Relaxed structures from a DFT study of the intrinsic stacking fault on (111) in a random fcc Ag0.917Sn0.083 alloy

They can include metastable forms and reference structures, such as a clean host or a free molecule. Learned potentials proposed many of the starting structures, and made any amorphous part.

The alloy (Ag66Sn6), relaxed in r2SCAN:
72
Lattice="8.7961 -5.0784 0 0 10.1569 0 -1.466 0.8464 14.3868" pbc="T T T"
Sn 7.327 4.34 1.091
Ag 5.828 -3.336 1.219
Ag 4.401 -0.854 1.241
Ag 7.333 -0.851 1.207
Ag 1.486 -0.826 1.221
Ag 2.943 1.727 1.234
Ag 5.845 1.667 1.19
Ag 0.031 1.76 1.225
Ag 1.477 4.25 1.217
Ag 4.368 4.259 1.203
Ag 0.024 6.744 1.193
Ag 2.926 6.773 1.217
Ag 7.321 -2.541 3.607
Ag 0.03 0.038 3.626
Ag 2.925 0.002 3.613
Ag 5.817 -0.042 3.595
Ag 1.474 2.545 3.603
Ag 4.363 2.542 3.602
Sn 7.323 2.535 3.61
Ag 0.032 5.044 3.594
Ag 2.93 5.078 3.611
Ag 5.83 5.116 3.622
Ag 1.498 7.625 3.598
Ag 4.378 7.615 3.613
Ag 2.934 -1.695 5.999
Ag 5.828 -1.749 6.005
Ag 1.468 0.832 5.99
Ag 4.353 0.833 6.016
Ag 0.01 3.323 5.968
Ag 2.937 3.372 5.98
Ag 5.825 3.408 6.023
Ag 1.501 5.936 5.986
Ag 4.399 5.923 5.989
Ag 7.325 5.921 6.01
Ag 0.033 8.488 6.023
Sn 7.305 0.751 6.104
Ag 4.392 -0.859 8.412
Ag 1.486 -0.84 8.381
Ag -0.005 1.656 8.39
Ag 2.948 1.658 8.401
Ag 5.828 1.69 8.421
Sn 1.495 4.219 8.43
Ag 4.427 4.239 8.385
Ag 7.336 4.257 8.381
Ag 5.859 6.749 8.396
Ag 0.036 6.802 8.416
Ag 2.959 6.8 8.386
Ag 7.299 -0.926 8.458
Ag 7.316 -2.552 10.801
Ag 4.412 -2.537 10.777
Ag 0.015 0.005 10.762
Ag 2.958 -0.011 10.768
Ag 5.847 -0.033 10.811
Ag 1.464 2.534 10.798
Ag 4.376 2.541 10.8
Sn 7.327 2.538 10.8
Ag -0.003 5.063 10.834
Ag 2.954 5.09 10.811
Ag 5.848 5.096 10.789
Ag 1.519 7.622 10.796
Ag 7.335 -4.21 13.138
Ag 4.36 5.955 13.131
Ag 2.951 -1.702 13.188
Ag 5.864 -1.691 13.192
Ag 4.423 0.833 13.212
Ag 7.325 0.826 13.229
Sn 1.479 0.859 13.189
Ag -0.007 3.423 13.206
Ag 2.933 3.424 13.188
Ag 5.838 3.369 13.2
Ag 1.46 5.937 13.204
Ag 0.002 8.446 13.217

The alloy (Ag66Sn6), relaxed in r2SCAN:
72
Lattice="8.7961 -5.0784 0 0 10.1569 0 0 -1.6928 14.3761" pbc="T T T"
Ag 7.311 -4.191 1.2
Ag 2.964 -1.716 1.235
Ag 5.855 -1.695 1.206
Ag 8.786 -1.687 1.191
Ag 7.258 0.842 1.153
Ag 1.446 0.897 1.232
Ag 4.378 0.86 1.225
Ag 2.93 3.401 1.215
Ag 5.811 3.395 1.212
Sn 8.769 3.388 1.22
Ag 1.514 5.921 1.153
Ag 4.412 5.927 1.199
Sn 8.787 0.051 3.531
Ag 8.786 -5.085 3.623
Ag 7.301 -2.579 3.593
Ag 4.409 -2.534 3.608
Ag 2.941 0.005 3.608
Ag 5.82 0.008 3.592
Ag 1.485 2.508 3.606
Ag 4.374 2.547 3.609
Ag 7.268 2.564 3.64
Ag 2.965 5.104 3.593
Ag 5.842 5.084 3.613
Ag 1.509 7.648 3.643
Ag 7.305 -4.285 6.013
Ag 2.94 -1.707 5.999
Ag 5.825 -1.704 6.006
Ag 1.472 0.779 5.983
Ag 4.41 0.839 5.982
Ag 7.299 0.87 6.013
Ag 2.968 3.412 5.984
Ag 5.862 3.393 6.003
Ag 8.791 3.38 6.014
Ag 1.488 5.95 6.019
Ag 4.398 5.929 6.003
Sn 8.78 -1.754 6.054
Ag 8.764 -3.453 8.447
Ag 5.86 -3.403 8.402
Ag 1.456 -0.88 8.399
Ag 4.414 -0.884 8.393
Ag 7.294 -0.849 8.4
Sn 2.959 1.68 8.404
Ag 5.897 1.702 8.386
Ag 7.332 4.219 8.403
Ag 1.499 4.26 8.41
Ag 4.429 4.259 8.399
Ag 0.005 6.797 8.383
Ag 2.948 6.777 8.381
Ag 8.787 -5.088 10.811
Ag 4.428 -2.555 10.756
Ag 7.322 -2.573 10.794
Ag 2.939 -0.001 10.796
Ag 5.846 -0.001 10.785
Ag 1.476 2.516 10.821
Ag 4.435 2.552 10.824
Ag 7.324 2.567 10.787
Sn 0.003 5.065 10.793
Ag 2.994 5.078 10.79
Ag 5.886 5.078 10.795
Ag 1.474 7.635 10.763
Ag 7.328 -4.221 13.188
Sn 2.949 -1.678 13.186
Ag 5.882 -1.707 13.175
Ag 1.455 0.883 13.195
Ag 4.415 0.883 13.187
Ag 7.296 0.859 13.178
Ag 0 3.357 13.205
Ag 2.954 3.378 13.192
Ag 5.864 3.399 13.184
Ag 8.762 3.423 13.176
Ag 1.49 5.907 13.168
Ag 4.424 5.898 13.178

The alloy (Ag66Sn6), relaxed in r2SCAN:
72
Lattice="8.7961 -5.0784 0 0 10.1569 0 1.466 0.8464 14.3823" pbc="T T T"
Sn 8.762 3.465 1.125
Ag 5.857 -1.693 1.203
Ag 8.783 -1.685 1.197
Ag 7.268 0.816 1.159
Ag 1.459 0.907 1.226
Ag 4.39 0.855 1.218
Ag 2.928 3.402 1.215
Ag 5.816 3.395 1.187
Ag 1.482 5.904 1.198
Ag 4.392 5.927 1.205
Ag 7.29 5.982 1.192
Ag 2.955 8.446 1.219
Ag 8.785 -3.366 3.602
Ag 4.378 -0.862 3.593
Ag 7.28 -0.888 3.595
Ag 2.919 1.676 3.6
Ag 5.787 1.675 3.607
Sn 8.699 1.651 3.598
Ag 1.481 4.184 3.582
Ag 4.397 4.222 3.587
Ag 7.278 4.285 3.614
Ag 2.96 6.757 3.595
Ag 5.856 6.778 3.595
Ag 1.471 9.337 3.607
Ag 5.871 -1.692 6.005
Ag 8.789 -1.721 6.011
Ag 1.454 0.827 5.995
Ag 4.379 0.819 5.993
Ag 7.26 0.829 6.037
Ag 2.93 3.321 5.971
Ag 5.853 3.375 5.976
Ag 8.769 3.419 5.998
Ag 7.345 5.938 5.99
Ag 4.456 5.952 5.98
Ag 2.956 8.484 5.998
Sn 1.516 5.905 6.085
Ag 8.803 -3.402 8.396
Ag 7.339 -0.866 8.406
Ag 4.428 -0.843 8.387
Ag 2.925 1.652 8.385
Ag 5.886 1.655 8.401
Ag 8.775 1.689 8.392
Ag 1.451 4.176 8.442
Sn 4.434 4.21 8.412
Ag 7.367 4.231 8.379
Ag 2.998 6.806 8.44
Ag 5.911 6.793 8.405
Ag 1.477 9.327 8.368
Ag 7.357 -2.534 10.796
Ag 2.944 0.012 10.751
Ag 5.907 -0.016 10.762
Ag 8.792 -0.021 10.795
Ag 1.46 2.548 10.789
Ag 4.408 2.535 10.789
Ag 7.314 2.541 10.789
Ag 2.954 5.065 10.836
Ag 5.902 5.093 10.823
Ag 8.784 5.111 10.774
Sn 1.464 7.62 10.791
Ag 4.471 7.618 10.808
Ag 1.434 0.917 13.129
Ag 5.897 -1.719 13.194
Ag 8.796 -1.671 13.189
Ag 7.354 0.837 13.183
Sn 4.423 0.857 13.163
Ag 2.925 3.421 13.201
Ag 5.875 3.424 13.188
Ag 8.753 3.397 13.164
Ag 1.473 5.904 13.21
Ag 4.414 5.921 13.215
Ag 7.323 5.943 13.177
Ag 2.964 8.436 13.175

The alloy (Ag66Sn6), relaxed in r2SCAN:
72
Lattice="8.7961 -5.0784 0 0 10.1569 0 -1.466 0.8464 14.4035" pbc="T T T"
Ag 7.282 0.822 1.148
Sn -0.034 8.563 1.07
Ag 7.3 -4.168 1.198
Ag 5.854 -1.696 1.188
Ag 1.472 0.911 1.228
Ag 4.397 0.866 1.224
Ag -0.006 3.397 1.179
Ag 2.93 3.407 1.214
Ag 5.815 3.404 1.193
Ag 1.494 5.901 1.168
Ag 4.396 5.925 1.196
Ag 2.963 8.443 1.204
Ag 7.26 -0.886 3.545
Ag 1.49 -0.803 3.598
Ag 4.38 -0.848 3.584
Ag -0.014 1.708 3.591
Ag 2.934 1.698 3.601
Ag 5.82 1.69 3.595
Ag 1.479 4.209 3.579
Ag 4.38 4.229 3.595
Ag 7.273 4.286 3.607
Sn -0.034 6.804 3.556
Ag 2.951 6.765 3.597
Ag 5.834 6.767 3.582
Ag 7.275 -2.6 5.971
Ag -0.002 0.009 5.99
Ag 2.93 -0.014 5.983
Ag 5.8 -0.028 6.001
Ag 1.494 2.483 5.971
Ag 4.406 2.523 5.989
Ag 7.293 2.578 6.01
Sn -0.069 4.989 6.034
Ag 2.964 5.062 5.983
Ag 5.848 5.077 5.985
Ag 1.479 7.649 6.004
Ag 4.379 7.603 5.984
Ag 4.392 -0.873 8.401
Ag 7.273 -0.877 8.433
Ag 2.955 1.627 8.389
Ag 0.005 1.669 8.391
Ag 5.841 1.676 8.375
Ag 4.463 4.236 8.386
Ag 7.347 4.252 8.353
Ag 0.004 6.79 8.371
Ag 2.972 6.783 8.407
Ag 5.874 6.763 8.393
Ag 1.475 9.295 8.374
Sn 1.571 4.185 8.523
Ag 4.432 -2.537 10.806
Ag 7.328 -2.524 10.785
Ag 0.012 0.006 10.759
Ag 2.964 -0.031 10.76
Ag 5.855 -0.02 10.8
Ag 1.477 2.514 10.84
Ag 4.382 2.535 10.792
Sn 7.339 2.536 10.783
Ag 0.019 5.066 10.824
Ag 5.871 5.11 10.781
Ag 1.525 7.602 10.787
Ag 2.998 5.104 10.871
Ag 7.308 -4.146 13.128
Ag 5.863 -1.667 13.197
Ag 4.421 0.839 13.197
Ag 7.335 0.825 13.206
Sn 1.499 0.857 13.186
Ag -0.002 3.429 13.215
Ag 2.956 3.425 13.218
Ag 5.826 3.393 13.166
Ag 1.483 5.919 13.217
Ag 4.411 5.948 13.204
Ag 0.035 8.432 13.17
Ag 2.959 8.431 13.191

The alloy (Ag66Sn6), relaxed in r2SCAN:
72
Lattice="8.7961 -5.0784 0 0 10.1569 0 0 -1.6928 14.3723" pbc="T T T"
Sn 8.764 3.49 1.094
Ag 7.293 -4.174 1.2
Ag 2.963 -1.702 1.218
Ag 5.861 -1.692 1.213
Ag 8.785 -1.684 1.195
Ag 7.287 0.822 1.181
Ag 1.467 0.917 1.229
Ag 4.4 0.863 1.226
Ag 2.929 3.404 1.213
Ag 5.811 3.401 1.195
Ag 1.494 5.9 1.181
Ag 4.396 5.93 1.21
Ag 5.848 -3.386 3.596
Ag 8.78 -3.388 3.592
Ag 7.285 -0.885 3.579
Ag 1.495 -0.811 3.614
Ag 4.392 -0.845 3.595
Ag 2.934 1.691 3.596
Ag 5.822 1.69 3.595
Sn 8.795 1.686 3.585
Ag 1.495 4.194 3.581
Ag 4.39 4.231 3.594
Ag 7.279 4.265 3.615
Ag 2.965 6.77 3.597
Ag 8.788 -5.086 5.992
Ag 7.297 -2.598 5.989
Ag 4.398 -2.543 5.976
Ag 2.938 -0.014 5.982
Ag 5.824 -0.019 5.99
Ag 1.472 2.47 5.959
Ag 4.41 2.519 5.959
Ag 7.301 2.56 6.011
Ag 2.969 5.084 5.976
Ag 5.862 5.075 5.981
Ag 1.496 7.644 6.008
Sn 8.774 -0.099 6.106
Ag 7.322 -4.257 8.374
Ag 8.782 -1.798 8.444
Ag 2.955 -1.688 8.373
Ag 5.86 -1.714 8.384
Ag 1.464 0.799 8.376
Ag 4.432 0.801 8.379
Ag 7.317 0.856 8.397
Sn 2.987 3.34 8.388
Ag 5.906 3.381 8.378
Ag 4.424 5.948 8.374
Ag 1.514 5.975 8.395
Ag 0.006 8.479 8.388
Ag 8.789 -5.054 10.758
Ag 7.315 -2.577 10.8
Ag 4.426 -2.546 10.755
Ag 2.938 0.017 10.755
Ag 5.83 0.002 10.783
Sn 8.773 0.018 10.786
Ag 1.477 2.507 10.826
Ag 4.42 2.537 10.822
Ag 7.313 2.577 10.776
Ag 2.987 5.09 10.797
Ag 5.885 5.083 10.79
Ag 1.478 7.653 10.75
Ag 8.761 3.465 13.108
Ag 7.326 -4.216 13.189
Sn 2.958 -1.672 13.166
Ag 5.888 -1.699 13.19
Ag 8.794 -1.712 13.197
Ag 1.455 0.882 13.187
Ag 4.403 0.887 13.184
Ag 7.281 0.853 13.167
Ag 2.948 3.386 13.196
Ag 5.854 3.407 13.178
Ag 1.493 5.896 13.162
Ag 4.424 5.903 13.189

The alloy (Ag66Sn6), relaxed in r2SCAN:
72
Lattice="8.7961 -5.0784 0 0 10.1569 0 1.466 0.8464 14.3835" pbc="T T T"
Sn 8.774 3.488 1.083
Ag 5.864 -1.69 1.203
Ag 8.788 -1.684 1.192
Ag 7.297 0.829 1.172
Ag 1.476 0.912 1.227
Ag 4.407 0.863 1.219
Ag 2.933 3.404 1.202
Ag 5.821 3.402 1.192
Ag 1.497 5.902 1.173
Ag 4.395 5.928 1.205
Ag 7.292 5.983 1.206
Ag 2.966 8.46 1.215
Ag 8.778 -3.383 3.591
Ag 7.274 -0.883 3.575
Ag 4.384 -0.843 3.593
Ag 2.929 1.693 3.589
Ag 5.814 1.692 3.593
Sn 8.77 1.695 3.587
Ag 1.488 4.198 3.573
Ag 4.385 4.231 3.595
Ag 7.273 4.273 3.606
Ag 2.958 6.772 3.59
Ag 5.841 6.776 3.59
Ag 1.484 9.345 3.608
Ag 7.289 -2.594 5.98
Ag 2.927 -0.019 5.975
Ag 5.808 -0.018 5.996
Ag 1.467 2.478 5.953
Ag 4.397 2.523 5.961
Ag 7.283 2.564 6.006
Ag 2.959 5.09 5.972
Ag 5.859 5.079 5.976
Ag 8.786 5.074 5.994
Ag 1.496 7.644 6.004
Ag 4.392 7.617 5.983
Sn 8.759 -0.089 6.091
Ag 8.768 -1.769 8.439
Ag 5.862 -1.714 8.388
Ag 1.46 0.803 8.372
Ag 4.416 0.803 8.377
Ag 7.293 0.843 8.398
Sn 2.967 3.364 8.398
Ag 5.895 3.394 8.376
Ag 8.8 3.408 8.359
Ag 7.323 5.908 8.373
Ag 1.499 5.95 8.396
Ag 4.424 5.951 8.372
Ag 2.948 8.467 8.373
Ag 4.41 -0.88 10.749
Ag 8.784 -3.398 10.783
Ag 7.319 -0.878 10.79
Ag 2.936 1.678 10.766
Ag 5.873 1.691 10.76
Sn 8.82 1.692 10.777
Ag 1.481 4.202 10.813
Ag 4.437 4.253 10.806
Ag 7.336 4.268 10.774
Ag 2.983 6.769 10.786
Ag 5.878 6.767 10.775
Ag 1.485 9.327 10.767
Ag 1.44 0.923 13.112
Ag 5.884 -1.721 13.192
Ag 8.789 -1.681 13.192
Ag 7.363 0.849 13.212
Sn 4.426 0.866 13.157
Ag 2.933 3.422 13.189
Ag 5.892 3.428 13.19
Ag 8.799 3.402 13.156
Ag 1.497 5.909 13.196
Ag 4.417 5.922 13.184
Ag 7.325 5.942 13.177
Ag 2.968 8.429 13.153

The alloy (Ag66Sn6), relaxed in r2SCAN:
72
Lattice="8.7954 -5.078 0 0 10.1561 0 -1.4659 0.8463 14.3825" pbc="T T T"
Ag 5.903 -3.406 1.184
Ag 1.454 -0.834 1.207
Ag 4.402 -0.831 1.224
Ag 7.338 -0.844 1.23
Ag 0.006 1.656 1.215
Ag 2.951 1.676 1.223
Ag 5.876 1.726 1.241
Sn 1.489 4.232 1.213
Ag 4.448 4.234 1.204
Ag 7.343 4.236 1.215
Ag -0.011 6.803 1.2
Ag 2.946 6.801 1.177
Sn 4.433 -2.517 3.591
Ag 7.36 -2.547 3.614
Ag -0.007 0.017 3.617
Ag 2.926 0.044 3.618
Ag 5.881 0.043 3.613
Ag 1.47 2.517 3.631
Ag 4.414 2.536 3.617
Ag 7.328 2.561 3.602
Ag -0.037 5.081 3.591
Ag 2.965 5.053 3.594
Ag 5.89 5.052 3.618
Ag 1.438 7.694 3.55
Sn 1.428 6.013 5.899
Ag 5.863 -1.676 6.029
Ag 2.933 -1.631 6.037
Ag 1.455 0.85 5.996
Ag 4.392 0.865 6.015
Ag 7.274 0.865 5.994
Ag -0.047 3.361 5.984
Ag 2.962 3.36 5.986
Ag 5.857 3.386 6.007
Ag 4.425 5.913 6.018
Ag 7.324 5.924 6.014
Ag -0.041 8.519 6.01
Ag 4.395 -0.846 8.401
Ag 7.28 -0.846 8.396
Ag -0.057 1.652 8.383
Ag 2.949 1.658 8.381
Ag 5.85 1.689 8.397
Sn 1.439 4.229 8.403
Ag 4.424 4.231 8.4
Ag 7.306 4.227 8.399
Ag -0.056 6.807 8.414
Ag 2.954 6.805 8.416
Ag 5.851 6.772 8.394
Ag 1.447 9.308 8.399
Ag 7.286 -2.556 10.797
Ag 2.942 -0.066 10.763
Ag 5.872 -0.017 10.77
Ag 4.432 2.543 10.774
Ag 7.329 2.536 10.786
Ag -0.033 5.095 10.817
Ag 2.963 5.101 10.816
Ag 5.861 5.075 10.785
Ag 1.458 7.609 10.798
Ag 4.399 7.599 10.787
Ag -0.038 10.098 10.783
Sn 1.444 2.437 10.906
Ag 5.891 -1.735 13.183
Sn 4.426 0.827 13.215
Ag 7.362 0.844 13.161
Ag 0.003 3.369 13.217
Ag 2.968 3.421 13.22
Ag 5.884 3.413 13.181
Ag 1.497 5.94 13.177
Ag 4.417 5.927 13.188
Ag 7.324 5.907 13.195
Ag 2.932 8.427 13.183
Ag -0.007 8.452 13.181
Ag 1.44 0.77 13.261

The alloy (Ag66Sn6), relaxed in r2SCAN:
72
Lattice="8.7954 -5.078 0 0 10.1561 0 0 -1.6927 14.3713" pbc="T T T"
Ag 7.351 -4.229 1.17
Ag 2.925 -1.718 1.233
Ag 5.87 -1.71 1.237
Ag 8.761 -1.694 1.209
Ag 1.448 0.808 1.216
Ag 4.409 0.811 1.242
Ag 7.357 0.853 1.237
Sn 2.909 3.368 1.206
Ag 5.918 3.374 1.195
Ag 1.451 5.962 1.192
Ag 4.408 5.957 1.165
Ag 0.021 8.459 1.201
Ag 2.918 5.184 3.548
Ag 4.396 -2.492 3.616
Ag 7.363 -2.494 3.613
Ag 0.042 0.004 3.614
Ag 2.938 -0.014 3.603
Ag 5.887 -0.005 3.618
Ag 8.791 0.021 3.608
Ag 1.452 2.53 3.595
Ag 4.446 2.489 3.597
Ag 7.356 2.516 3.618
Sn 5.918 5.123 3.603
Ag 1.458 7.642 3.618
Sn 2.91 3.484 5.885
Ag 7.341 -4.211 6.032
Ag 2.924 -1.685 6
Ag 5.87 -1.678 6.01
Ag 8.755 -1.674 6.001
Ag 1.437 0.825 5.981
Ag 4.427 0.82 5.984
Ag 7.33 0.85 6.016
Ag 5.901 3.38 6.016
Ag 8.793 3.389 6.01
Ag 1.433 5.983 6.002
Ag 4.404 5.994 6.032
Ag 5.865 -3.384 8.395
Ag 8.753 -3.383 8.396
Ag 1.415 -0.88 8.376
Ag 4.426 -0.882 8.378
Ag 7.324 -0.847 8.396
Sn 2.93 1.7 8.407
Ag 5.897 1.694 8.394
Ag 8.78 1.693 8.395
Ag 7.321 4.233 8.397
Ag 1.421 4.27 8.412
Ag 4.427 4.27 8.411
Ag 2.916 6.773 8.399
Ag 8.742 -5.093 10.796
Ag 4.399 -2.609 10.763
Ag 7.331 -2.556 10.765
Ag 5.895 0.009 10.773
Ag 8.792 0 10.778
Ag 7.327 2.534 10.781
Ag 1.423 2.563 10.81
Ag 4.425 2.564 10.81
Ag 2.921 5.069 10.796
Ag 5.861 5.059 10.778
Ag 1.429 7.559 10.791
Sn 2.9 -0.104 10.897
Ag 7.334 -4.273 13.179
Sn 5.889 -1.714 13.198
Ag 1.417 0.84 13.197
Ag 4.425 0.875 13.202
Ag 7.356 0.868 13.174
Ag 0.024 3.391 13.174
Ag 2.929 3.405 13.166
Ag 5.879 3.385 13.168
Ag 8.786 3.364 13.185
Ag 1.462 5.908 13.174
Ag 4.387 5.889 13.177
Ag 2.897 -1.772 13.255

The alloy (Ag66Sn6), relaxed in r2SCAN:
72
Lattice="8.7954 -5.078 0 0 10.1561 0 1.4659 0.8463 14.4025" pbc="T T T"
Ag 5.875 -1.667 1.147
Ag 7.396 5.898 1.116
Ag 8.779 -1.688 1.194
Ag 1.473 0.815 1.206
Ag 4.409 0.84 1.228
Ag 7.362 0.877 1.226
Sn 2.94 3.389 1.204
Ag 5.922 3.401 1.2
Ag 8.83 3.383 1.181
Ag 1.457 5.945 1.187
Ag 4.417 5.937 1.163
Ag 2.93 8.448 1.201
Sn 5.969 6.818 3.463
Ag 8.86 -3.389 3.6
Ag 4.402 -0.822 3.596
Ag 7.352 -0.781 3.598
Ag 2.949 1.673 3.634
Ag 5.873 1.709 3.613
Ag 8.789 1.719 3.585
Ag 1.443 4.248 3.612
Ag 4.402 4.213 3.615
Ag 7.37 4.22 3.579
Ag 2.874 6.802 3.553
Ag 1.476 9.318 3.594
Ag 8.803 -1.677 5.998
Ag 5.892 -1.636 6.016
Ag 1.45 0.848 6.002
Ag 4.396 0.837 5.997
Ag 7.328 0.86 6.003
Ag 2.894 3.347 5.976
Ag 5.876 3.354 5.982
Ag 8.776 3.4 6.002
Ag 7.362 5.941 6.004
Ag 1.402 5.952 5.985
Sn 4.329 6.014 5.952
Ag 2.877 8.524 6.015
Ag 8.777 -3.383 8.391
Ag 4.384 -0.861 8.395
Ag 7.331 -0.852 8.385
Ag 2.875 1.639 8.379
Ag 5.888 1.649 8.388
Ag 8.777 1.694 8.402
Ag 1.422 4.234 8.391
Sn 4.364 4.199 8.43
Ag 7.348 4.238 8.389
Ag 2.862 6.811 8.442
Ag 5.876 6.794 8.407
Ag 1.435 9.314 8.404
Ag 7.328 -2.56 10.772
Ag 2.901 -0.064 10.788
Ag 5.87 -0.065 10.757
Ag 8.794 -0.019 10.762
Ag 1.417 2.52 10.792
Ag 7.361 2.56 10.782
Ag 2.884 5.102 10.838
Ag 5.891 5.102 10.818
Ag 8.794 5.078 10.79
Ag 1.456 7.62 10.798
Ag 4.392 7.606 10.807
Sn 4.364 2.44 10.916
Ag 5.861 -1.736 13.175
Ag 8.819 -1.732 13.171
Ag 1.479 0.823 13.185
Sn 7.362 0.836 13.204
Ag 2.893 3.378 13.223
Ag 5.899 3.418 13.22
Ag 8.823 3.419 13.198
Ag 1.489 5.932 13.192
Ag 4.403 5.946 13.184
Ag 7.347 5.93 13.173
Ag 2.931 8.438 13.193
Ag 4.376 0.76 13.262

The alloy (Ag66Sn6), relaxed in r2SCAN:
72
Lattice="8.7954 -5.078 0 0 10.1561 0 -1.4659 0.8463 14.3813" pbc="T T T"
Ag 7.367 -4.246 1.167
Ag 5.874 -1.688 1.201
Ag 1.454 0.813 1.216
Ag 4.41 0.835 1.239
Ag 7.372 0.862 1.229
Ag -0.017 3.383 1.202
Sn 2.93 3.383 1.199
Ag 5.936 3.385 1.182
Ag 1.462 5.945 1.195
Ag 4.419 5.938 1.154
Ag 0.027 8.458 1.194
Ag 2.926 8.455 1.201
Ag 2.917 6.826 3.548
Sn 5.9 -3.363 3.578
Ag 1.473 -0.83 3.594
Ag 4.391 -0.805 3.605
Ag 7.352 -0.809 3.589
Ag 0.037 1.693 3.611
Ag 2.942 1.676 3.622
Ag 5.894 1.69 3.603
Ag 1.445 4.236 3.598
Ag 4.463 4.197 3.55
Ag 7.376 4.21 3.585
Ag 0.009 6.79 3.584
Sn 2.982 5.097 5.905
Ag 4.396 -2.474 6.018
Ag 7.319 -2.528 6.014
Ag 2.92 0.019 5.995
Ag 5.845 0.027 5.997
Ag 1.439 2.506 5.992
Ag 4.421 2.52 5.992
Ag 7.337 2.538 5.985
Ag -0.07 5.096 5.952
Ag 5.922 5.051 6.01
Ag 1.459 7.645 5.979
Ag 0.015 10.143 5.999
Ag 5.862 -3.375 8.403
Ag 4.385 -0.83 8.39
Ag 7.252 -0.829 8.383
Ag -0.052 1.64 8.376
Ag 2.937 1.666 8.382
Ag 5.844 1.708 8.397
Ag 4.426 4.246 8.394
Ag 7.321 4.225 8.395
Sn 1.369 4.274 8.392
Ag -0.05 6.812 8.395
Ag 2.947 6.818 8.408
Ag 1.455 9.291 8.387
Ag 7.282 -2.549 10.802
Ag 2.925 -0.06 10.764
Ag 5.855 -0.009 10.771
Ag 7.323 2.54 10.786
Ag 4.42 2.558 10.77
Ag -0.062 5.108 10.831
Ag 2.948 5.099 10.791
Ag 5.858 5.075 10.785
Ag 1.453 7.609 10.793
Ag 4.394 7.601 10.775
Ag -0.04 10.099 10.798
Sn 1.431 2.459 10.864
Ag 5.875 -1.731 13.184
Ag 1.434 0.776 13.243
Sn 4.423 0.836 13.208
Ag 7.354 0.856 13.189
Ag -0.043 3.374 13.207
Ag 2.964 3.413 13.197
Ag 5.896 3.411 13.177
Ag 1.473 5.945 13.161
Ag 4.414 5.928 13.157
Ag 7.322 5.906 13.194
Ag 0 8.442 13.183
Ag 2.925 8.428 13.171

The alloy (Ag66Sn6), relaxed in r2SCAN:
72
Lattice="8.7954 -5.078 0 0 10.1561 0 0 -1.6927 14.3751" pbc="T T T"
Ag 7.366 -4.244 1.168
Ag 2.922 -1.683 1.18
Ag 5.871 -1.692 1.195
Ag 8.777 -1.692 1.206
Ag 1.46 0.818 1.204
Ag 4.406 0.829 1.229
Ag 7.36 0.862 1.236
Sn 2.934 3.399 1.198
Ag 5.925 3.386 1.202
Ag 4.408 5.948 1.17
Ag 1.458 5.958 1.197
Ag 0.022 8.464 1.196
Ag 2.899 6.838 3.544
Sn 5.891 -3.372 3.587
Ag 1.468 -0.833 3.588
Ag 4.387 -0.813 3.592
Ag 7.345 -0.809 3.598
Ag 0.033 1.683 3.605
Ag 2.937 1.667 3.608
Ag 5.88 1.687 3.61
Ag 8.791 1.71 3.589
Ag 1.43 4.234 3.591
Ag 4.431 4.204 3.581
Ag 7.36 4.205 3.592
Sn 2.916 5.139 5.937
Ag 8.794 -5.086 5.988
Ag 4.403 -2.472 6.008
Ag 7.341 -2.531 6.009
Ag 2.926 0.005 5.977
Ag 5.872 0.014 5.992
Ag 8.757 0.011 5.985
Ag 1.435 2.515 5.978
Ag 4.42 2.514 5.972
Ag 7.33 2.534 5.987
Ag 5.9 5.052 6.007
Ag 1.441 7.67 5.978
Ag 4.44 0.816 8.347
Ag 7.306 -4.24 8.382
Ag 2.921 -1.686 8.367
Ag 5.873 -1.698 8.383
Ag 8.751 -1.701 8.399
Ag 1.404 0.822 8.35
Ag 7.34 0.841 8.382
Ag 5.896 3.36 8.397
Ag 8.773 3.38 8.378
Ag 1.437 5.964 8.398
Ag 4.417 5.955 8.385
Sn 2.922 3.335 8.459
Ag 8.743 -5.088 10.779
Ag 4.378 -2.59 10.758
Ag 7.309 -2.552 10.765
Sn 2.905 -0.003 10.771
Ag 5.896 0.023 10.756
Ag 8.787 0.002 10.785
Ag 1.394 2.544 10.838
Ag 4.445 2.543 10.838
Ag 7.344 2.536 10.792
Ag 2.922 5.072 10.8
Ag 5.861 5.062 10.776
Ag 1.447 7.576 10.791
Ag 7.346 -4.269 13.179
Ag 2.897 -1.73 13.19
Sn 5.88 -1.708 13.181
Ag 1.432 0.834 13.189
Ag 4.422 0.864 13.199
Ag 7.356 0.874 13.189
Ag 0.018 3.399 13.192
Ag 2.931 3.414 13.161
Ag 5.885 3.393 13.175
Ag 1.464 5.913 13.178
Ag 4.386 5.887 13.172
Ag 0 8.45 13.183
